Relaxed surfaces of Ca5Ge2N6 (C2/c)

Miller indices refer to the conventional cell with roughly a = 10.3 Å, b = 6.0 Å, c = 13.1 Å, beta = 99.0°. A slab's termination, or an adsorbate's site, needn't be the most stable one. Unless it was free, the lattice is the bulk crystal's, which may come from another functional.

A (11-2) slab (30 Ca, 12 Ge and 36 N atoms), relaxed in r2SCAN:
78
Lattice="5.9048 0 0 -2.031 15.8033 0 0 0 26.7853" pbc="T T F"
Ca 3.931 13.367 7.706
Ca 0.069 5.426 7.88
N 0.52 3.117 8.03
N 2.882 11.17 8.066
N 5.472 0.121 8.157
Ca -0.721 9.97 8.186
Ge 0.849 1.385 8.29
N 1.001 8.315 8.475
N 0.05 12.915 8.456
Ca 4.169 2.604 8.626
Ca 1.274 15.005 8.657
N 3.863 4.958 8.773
Ge 2.208 9.608 8.963
Ge 1.609 12.16 9.116
N 2.171 1.071 9.557
Ca 2.591 6.771 9.597
N 3.714 8.96 9.853
N 2.701 13.47 9.872
Ca 1.617 3.552 10.161
N 0.558 5.657 10.235
N 1.062 10.731 10.239
Ge 4.769 4.95 10.379
Ca -1.203 11.957 10.502
Ca -1.833 15.227 10.462
Ca -0.219 7.982 10.611
N 4.729 3.149 11.075
Ca 3.039 1.035 11.84
N 3.723 5.778 11.78
Ca 2.616 9.6 11.891
Ca 1.871 13.042 12.081
N -0.476 14.048 12.125
Ge 3.754 4.006 12.517
N 4.957 0.023 12.585
N 2.086 3.284 12.576
Ca 1.238 5.621 12.647
N 0.814 8.121 12.697
N 3.777 11.485 12.691
Ca 0.113 2.267 13.036
Ge -0.98 12.707 13.411
Ge -1.439 15.201 13.374
Ca -0.501 9.838 13.75
N 1.74 0.62 14.094
N 4.702 3.985 14.089
Ca 4.279 6.484 14.138
N 3.431 8.821 14.21
N 0.56 12.083 14.2
Ge 1.763 8.1 14.269
N 3.962 13.86 14.66
Ca 1.615 14.867 14.704
Ca 2.9 2.505 14.894
Ca 2.478 11.071 14.945
N 1.794 6.327 15.006
N 0.788 8.957 15.71
Ca -0.169 4.123 16.174
Ca 0.815 0.148 16.284
Ca -0.586 12.681 16.323
Ge 0.747 7.155 16.406
N 4.455 1.375 16.546
N 4.958 6.448 16.55
Ca 3.9 8.553 16.625
N 1.802 3.145 16.932
N 0.785 14.439 16.913
Ca 2.926 5.334 17.188
N 3.345 11.035 17.228
Ge 1.877 15.749 17.669
Ge 3.309 2.497 17.822
N 1.653 7.147 18.012
Ca 2.211 12.904 18.128
Ca 1.348 9.501 18.159
N 4.516 3.79 18.31
N 3.436 14.994 18.329
Ge -1.237 10.72 18.496
Ca 0.333 2.136 18.599
N 0.045 11.985 18.628
N 2.635 0.935 18.719
N -0.908 8.988 18.756
Ca -0.457 6.68 18.906
Ca -0.446 14.542 19.079
